Relaxed structures from a DFT study of the reaction O-H* + O-SiH3* → (O)2SiH2* + H2 (later ligand exchange; following O-H* + SiH3(NiPr2) → O-SiH3* + HNiPr2; the grafted Si is bonded to one O of the surface) on amorphous SiO2 with 4.1 OH per nm²

They can include metastable forms and reference structures, such as a clean host or a free molecule. Learned potentials proposed many of the starting structures, and made any amorphous part.

A slab (H14O60Si30), relaxed in r2SCAN+rVV10 with the first 34 atoms held:
104
Lattice="12.0481 0 0 -0.1842 12.0409 0 0 0 25" pbc="T T F"
H 6.495 8.504 6
H 1.397 2.37 6.221
H 5.891 4.253 6.189
H 11.44 11.547 6.235
O 0.269 11.591 6.618
O 0.771 2.226 6.933
O 8.161 3.645 7.092
H 10.633 4.226 7.212
Si 6.606 3.958 7.436
Si 6.571 8.685 7.449
Si 0.771 0.764 7.654
O 7.192 10.182 7.744
H 2.94 4.14 7.884
Si 9.444 3.98 8.027
O 5.941 2.668 8.148
O 7.549 7.546 8.092
O 5.076 8.57 8.086
O 2.237 0.405 8.21
O 6.488 5.182 8.481
O 9.145 0.083 8.704
O 11.695 0.874 8.784
O 9.067 5.368 8.81
O 3.884 10.753 8.875
O 9.703 2.679 8.951
Si 7.654 6.183 8.968
Si 7.948 10.878 9.001
Si 3.326 0.06 9.347
Si 10.2 1.178 9.301
Si 4.285 9.267 9.312
O 8.806 9.659 9.647
O 2.968 8.441 9.835
O 6.863 11.426 10.101
O 5.329 9.28 10.562
O 2.308 11.819 10.685
Si 3.014 4.293 9.33
O 3.008 5.889 9.46
O 4.472 1.164 9.66
Si 5.367 2.515 9.67
O 4.385 3.747 9.987
O 1.807 3.588 10.155
O 7.32 6.418 10.536
Si 2.851 7.02 10.57
O 6.53 2.625 10.81
O 10.351 1.093 10.902
Si 9.197 9.471 11.214
O 1.407 6.792 11.278
O 10.685 9.989 11.495
O 11.731 3.272 11.556
O 4.135 7.027 11.574
Si 1.299 3.308 11.671
O 8.999 7.959 11.716
Si 7.107 11.49 11.704
O 9.046 3.178 11.783
Si 10.454 2.357 11.919
Si 4.959 8.401 11.91
O 7.964 0.861 12.034
Si 7.61 2.434 12.01
Si 7.652 7.082 11.965
Si 2.011 0.28 12.143
O 8.181 10.362 12.104
O 1.951 1.914 12.221
O 0.334 11.782 12.369
O 6.405 7.998 12.49
O 1.692 4.575 12.639
Si 1.176 6.121 12.741
O 5.864 11.322 12.725
O 3.963 9.255 12.847
Si 11.431 10.568 12.805
O 7.934 6.05 13.17
O 11.709 6.148 13.338
O 2.764 11.62 13.269
O 10.728 1.817 13.409
O 0.238 9.31 13.353
O 7.133 2.756 13.523
O 1.962 7.165 13.721
O 10.367 11.21 13.872
Si 3.369 10.274 13.956
Si 1.175 8.452 14.366
Si 5.951 11.276 14.377
Si 10.297 0.682 14.469
H 8.006 10.398 14.459
Si 8.235 6.466 14.725
O 8.738 0.914 14.802
Si 11.2 6.606 14.832
O 9.705 7.179 14.751
Si 7.385 1.843 14.871
O 2.283 9.495 14.885
O 7.136 10.262 14.853
O 4.574 10.671 14.937
O 6.221 0.727 14.951
H 7.03 8.348 15.131
H 0.852 3.457 15.383
O 7.116 7.411 15.366
O 0.145 7.765 15.42
O 8.345 5.115 15.631
O 11.234 0.916 15.768
O 11.198 5.319 15.819
H 9.244 4.95 15.951
H 7.544 3.693 16.063
O 7.337 2.746 16.184
Si 0.274 4.279 16.467
H 10.979 0.517 16.601
H 1.332 5.074 17.128
H 11.602 3.446 17.45

A slab (H14O60Si30), relaxed in r2SCAN+rVV10 with the first 34 atoms held:
104
Lattice="12.0481 0 0 -0.1842 12.0409 0 0 0 25" pbc="T T F"
H 6.495 8.504 6
H 1.397 2.37 6.221
H 5.891 4.253 6.189
H 11.44 11.547 6.235
O 0.269 11.591 6.618
O 0.771 2.226 6.933
O 8.161 3.645 7.092
H 10.633 4.226 7.212
Si 6.606 3.958 7.436
Si 6.571 8.685 7.449
Si 0.771 0.764 7.654
O 7.192 10.182 7.744
H 2.94 4.14 7.884
Si 9.444 3.98 8.027
O 5.941 2.668 8.148
O 7.549 7.546 8.092
O 5.076 8.57 8.086
O 2.237 0.405 8.21
O 6.488 5.182 8.481
O 9.145 0.083 8.704
O 11.695 0.874 8.784
O 9.067 5.368 8.81
O 3.884 10.753 8.875
O 9.703 2.679 8.951
Si 7.654 6.183 8.968
Si 7.948 10.878 9.001
Si 3.326 0.06 9.347
Si 10.2 1.178 9.301
Si 4.285 9.267 9.312
O 8.806 9.659 9.647
O 2.968 8.441 9.835
O 6.863 11.426 10.101
O 5.329 9.28 10.562
O 2.308 11.819 10.685
Si 3.011 4.296 9.33
O 3.008 5.892 9.462
O 4.471 1.166 9.661
Si 5.363 2.518 9.667
O 4.382 3.749 9.986
O 1.805 3.591 10.155
O 7.333 6.406 10.545
Si 2.846 7.021 10.575
O 6.529 2.641 10.803
O 10.356 1.091 10.901
Si 9.194 9.476 11.217
O 1.405 6.788 11.282
O 10.687 9.983 11.49
O 11.736 3.268 11.56
O 4.128 7.033 11.582
Si 1.303 3.309 11.672
O 8.998 7.963 11.724
Si 7.111 11.5 11.705
O 9.057 3.191 11.753
Si 10.456 2.357 11.913
Si 4.957 8.405 11.911
O 7.973 0.876 12.007
Si 7.624 2.448 11.986
Si 7.654 7.085 11.97
Si 2.009 0.283 12.138
O 8.179 10.37 12.102
O 1.958 1.915 12.22
O 0.329 11.788 12.347
O 6.405 8.002 12.479
O 1.692 4.571 12.645
Si 1.171 6.116 12.747
O 5.868 11.367 12.737
Si 11.453 10.556 12.79
O 3.98 9.268 12.858
O 7.922 6.085 13.216
O 11.699 6.15 13.329
O 0.278 9.307 13.321
O 2.749 11.618 13.27
O 10.701 1.816 13.408
O 7.172 2.775 13.507
O 1.964 7.153 13.728
O 10.41 11.188 13.878
Si 3.365 10.28 13.962
Si 1.178 8.445 14.365
Si 5.929 11.351 14.389
Si 10.314 0.65 14.459
O 8.733 0.842 14.745
Si 8.171 6.598 14.749
Si 7.44 1.851 14.841
Si 11.219 6.564 14.844
O 9.709 7.104 14.818
H 8.027 10.695 14.754
O 2.293 9.483 14.89
O 7.131 10.374 14.903
O 4.562 10.719 14.938
O 6.21 0.807 14.96
H 7.151 8.649 15.081
O 7.157 7.7 15.305
O 0.129 7.771 15.406
O 11.205 0.758 15.799
O 7.962 5.343 15.789
O 11.354 5.264 15.779
H 7.727 3.721 15.96
O 7.557 2.773 16.136
H 11.081 1.529 16.36
H 7.477 5.637 16.568
H 10.471 3.257 17.038
Si 11.087 4.593 17.244
H 0.328 4.432 17.95
H 10.163 5.424 18.049

A slab (H14O60Si30), relaxed in r2SCAN+rVV10 with the first 34 atoms held:
104
Lattice="12.0481 0 0 -0.1842 12.0409 0 0 0 25" pbc="T T F"
H 6.495 8.504 6
H 1.397 2.37 6.221
H 5.891 4.253 6.189
H 11.44 11.547 6.236
O 0.269 11.59 6.618
O 0.771 2.226 6.933
O 8.161 3.645 7.092
H 10.634 4.226 7.212
Si 6.606 3.958 7.436
Si 6.571 8.685 7.449
Si 0.771 0.764 7.654
O 7.192 10.182 7.744
H 2.94 4.14 7.884
Si 9.444 3.98 8.027
O 5.941 2.668 8.148
O 7.549 7.546 8.092
O 5.076 8.57 8.086
O 2.237 0.405 8.21
O 6.488 5.182 8.481
O 9.145 0.083 8.704
O 11.695 0.874 8.784
O 9.067 5.368 8.81
O 3.884 10.753 8.875
O 9.703 2.679 8.951
Si 7.654 6.183 8.968
Si 7.948 10.878 9
Si 3.326 0.06 9.346
Si 10.2 1.178 9.301
Si 4.285 9.267 9.312
O 8.806 9.659 9.647
O 2.968 8.441 9.835
O 6.863 11.426 10.101
O 5.329 9.28 10.562
O 2.308 11.819 10.685
Si 3.013 4.293 9.33
O 3.005 5.889 9.461
O 4.471 1.165 9.661
Si 5.366 2.516 9.671
O 4.384 3.748 9.987
O 1.806 3.588 10.155
O 7.32 6.419 10.536
Si 2.851 7.02 10.572
O 6.528 2.625 10.813
O 10.352 1.094 10.902
Si 9.198 9.471 11.214
O 1.408 6.794 11.282
O 10.686 9.989 11.493
O 11.73 3.275 11.554
O 4.136 7.027 11.574
Si 1.298 3.308 11.67
O 8.999 7.959 11.715
Si 7.108 11.49 11.704
O 9.044 3.179 11.778
Si 10.453 2.361 11.916
Si 4.96 8.401 11.91
O 7.965 0.861 12.033
Si 7.61 2.434 12.011
Si 7.653 7.083 11.964
Si 2.011 0.281 12.142
O 8.183 10.362 12.103
O 1.949 1.914 12.219
O 0.334 11.782 12.369
O 6.406 7.998 12.491
O 1.692 4.574 12.64
Si 1.178 6.12 12.744
O 5.866 11.319 12.726
O 3.963 9.255 12.846
Si 11.434 10.566 12.803
O 7.937 6.048 13.168
O 11.711 6.148 13.342
O 0.243 9.309 13.348
O 2.764 11.621 13.268
O 10.724 1.822 13.407
O 7.139 2.754 13.527
O 1.965 7.163 13.726
O 10.372 11.206 13.876
Si 3.371 10.275 13.955
Si 1.178 8.452 14.365
Si 5.954 11.274 14.378
Si 10.307 0.683 14.466
H 8.014 10.406 14.488
Si 8.24 6.459 14.724
O 9.706 7.18 14.749
O 8.748 0.912 14.803
Si 11.201 6.609 14.835
Si 7.394 1.84 14.874
O 2.284 9.498 14.884
O 7.135 10.256 14.856
O 4.575 10.671 14.937
O 6.229 0.724 14.952
H 7.026 8.332 15.133
O 7.117 7.397 15.371
O 0.145 7.771 15.421
H 0.96 3.546 15.488
O 8.359 5.105 15.622
O 11.258 0.928 15.752
O 11.2 5.326 15.827
H 9.259 4.943 15.941
H 7.553 3.687 16.068
O 7.34 2.742 16.188
H 11.156 0.369 16.523
Si 0.271 4.325 16.54
H 1.245 5.155 17.285
H 11.569 3.446 17.458

A slab (H14O60Si30), relaxed in r2SCAN+rVV10 with the first 34 atoms held:
104
Lattice="12.0481 0 0 -0.1842 12.0409 0 0 0 25" pbc="T T F"
H 6.495 8.504 6
H 1.397 2.37 6.221
H 5.891 4.253 6.189
H 11.44 11.547 6.235
O 0.269 11.591 6.618
O 0.771 2.226 6.933
O 8.161 3.645 7.092
H 10.633 4.226 7.212
Si 6.606 3.958 7.436
Si 6.571 8.685 7.449
Si 0.771 0.764 7.654
O 7.192 10.182 7.744
H 2.94 4.14 7.884
Si 9.444 3.98 8.027
O 5.941 2.668 8.148
O 7.549 7.546 8.092
O 5.076 8.57 8.086
O 2.237 0.405 8.21
O 6.488 5.182 8.481
O 9.145 0.083 8.704
O 11.695 0.874 8.784
O 9.067 5.368 8.81
O 3.884 10.753 8.875
O 9.703 2.679 8.951
Si 7.654 6.183 8.968
Si 7.948 10.878 9.001
Si 3.326 0.06 9.347
Si 10.2 1.178 9.301
Si 4.285 9.267 9.312
O 8.806 9.659 9.647
O 2.968 8.441 9.835
O 6.863 11.426 10.101
O 5.329 9.28 10.562
O 2.308 11.819 10.685
Si 3.012 4.292 9.331
O 3.002 5.888 9.464
O 4.471 1.165 9.66
Si 5.367 2.515 9.67
O 4.383 3.747 9.987
O 1.804 3.585 10.156
O 7.319 6.418 10.536
Si 2.85 7.021 10.573
O 6.531 2.625 10.81
O 10.35 1.09 10.902
Si 9.201 9.47 11.212
O 1.407 6.795 11.285
O 10.693 9.98 11.486
O 11.73 3.267 11.564
O 4.135 7.028 11.575
Si 1.298 3.305 11.672
O 9 7.958 11.714
Si 7.11 11.488 11.705
O 9.047 3.175 11.781
Si 10.453 2.35 11.924
Si 4.959 8.402 11.91
O 7.961 0.862 12.04
Si 7.61 2.435 12.011
Si 7.652 7.085 11.963
Si 2.014 0.279 12.143
O 8.189 10.364 12.1
O 1.953 1.913 12.223
O 0.337 11.779 12.367
O 6.406 8.001 12.488
O 1.692 4.573 12.64
Si 1.178 6.121 12.746
O 5.868 11.314 12.726
O 3.963 9.255 12.847
Si 11.437 10.561 12.797
O 7.933 6.054 13.172
O 11.71 6.143 13.347
O 0.246 9.304 13.345
O 2.768 11.622 13.269
O 10.72 1.808 13.415
O 7.134 2.764 13.523
O 1.964 7.16 13.73
O 10.366 11.199 13.856
Si 3.373 10.276 13.958
Si 1.18 8.455 14.368
Si 5.957 11.277 14.378
Si 10.302 0.657 14.474
H 8.029 10.431 14.533
Si 8.23 6.481 14.724
O 8.753 0.941 14.819
Si 11.197 6.619 14.833
O 9.703 7.188 14.75
O 6.231 0.731 14.943
Si 7.39 1.852 14.871
O 2.289 9.496 14.885
O 7.138 10.266 14.864
O 4.579 10.673 14.937
H 7.036 8.371 15.131
H 0.913 3.543 15.36
O 7.112 7.431 15.359
O 0.147 7.77 15.422
O 8.333 5.132 15.634
O 11.239 0.707 15.789
O 11.189 5.335 15.831
H 9.222 4.986 15.985
H 7.526 3.707 16.057
O 7.333 2.758 16.183
H 11.088 1.395 16.441
Si 0.208 4.239 16.457
H 11.433 3.274 17.229
H 1.162 4.916 17.359

A slab (H12O60Si30), relaxed in r2SCAN+rVV10 with the first 34 atoms held:
102
Lattice="12.0481 0 0 -0.1842 12.0409 0 0 0 25" pbc="T T F"
H 6.495 8.504 6
H 1.397 2.37 6.221
H 5.891 4.253 6.189
H 11.44 11.547 6.235
O 0.269 11.591 6.618
O 0.771 2.226 6.933
O 8.161 3.645 7.092
H 10.633 4.226 7.212
Si 6.606 3.958 7.436
Si 6.571 8.685 7.449
Si 0.771 0.764 7.654
O 7.192 10.182 7.744
H 2.94 4.14 7.884
Si 9.444 3.98 8.027
O 5.941 2.668 8.148
O 7.549 7.546 8.092
O 5.076 8.57 8.086
O 2.237 0.405 8.21
O 6.488 5.182 8.481
O 9.145 0.083 8.704
O 11.695 0.874 8.784
O 9.067 5.368 8.81
O 3.884 10.753 8.875
O 9.703 2.679 8.951
Si 7.654 6.183 8.968
Si 7.948 10.878 9.001
Si 3.326 0.06 9.347
Si 10.2 1.178 9.301
Si 4.285 9.267 9.312
O 8.806 9.659 9.647
O 2.968 8.441 9.835
O 6.863 11.426 10.101
O 5.329 9.28 10.562
O 2.308 11.819 10.685
Si 3.011 4.297 9.333
O 3.002 5.893 9.469
O 4.472 1.165 9.661
Si 5.365 2.516 9.67
O 4.383 3.748 9.987
O 1.805 3.598 10.164
O 7.313 6.417 10.534
Si 2.848 7.023 10.581
O 6.527 2.623 10.816
O 10.345 1.087 10.902
Si 9.209 9.469 11.209
O 1.412 6.794 11.303
O 10.701 9.98 11.478
O 11.729 3.265 11.563
O 4.138 7.031 11.579
Si 1.297 3.314 11.68
O 9.002 7.955 11.701
Si 7.114 11.482 11.704
O 9.046 3.173 11.778
Si 10.453 2.348 11.921
Si 4.961 8.405 11.913
Si 7.611 2.433 12.012
Si 7.653 7.087 11.956
Si 2.016 0.287 12.142
O 7.956 0.858 12.053
O 8.197 10.363 12.099
O 1.957 1.92 12.221
O 0.338 11.791 12.367
O 6.41 8.001 12.491
O 1.679 4.576 12.659
O 5.876 11.296 12.727
Si 1.178 6.128 12.772
O 3.967 9.261 12.849
Si 11.444 10.563 12.789
O 7.94 6.049 13.159
O 0.272 9.316 13.324
O 2.777 11.632 13.266
O 10.713 1.802 13.409
O 11.713 6.165 13.374
O 7.151 2.762 13.533
O 1.971 7.173 13.744
O 10.363 11.19 13.846
Si 3.379 10.287 13.957
Si 1.189 8.474 14.369
Si 5.972 11.254 14.377
Si 10.324 0.648 14.474
H 8.03 10.365 14.503
Si 8.274 6.487 14.697
O 9.694 7.297 14.672
Si 11.18 6.688 14.84
O 6.259 0.711 14.937
O 8.781 0.944 14.856
Si 7.41 1.834 14.867
O 2.295 9.517 14.889
O 7.145 10.234 14.865
O 4.587 10.674 14.939
H 7.026 8.297 15.207
O 7.123 7.351 15.397
O 0.141 7.824 15.424
O 8.504 5.131 15.571
O 11.299 0.673 15.76
H 10.088 3.161 15.926
O 11.111 5.449 15.878
H 7.259 3.71 16.015
O 7.326 2.762 16.179
H 11.272 1.437 16.339
Si 9.832 4.547 16.351
H 9.641 4.646 17.808
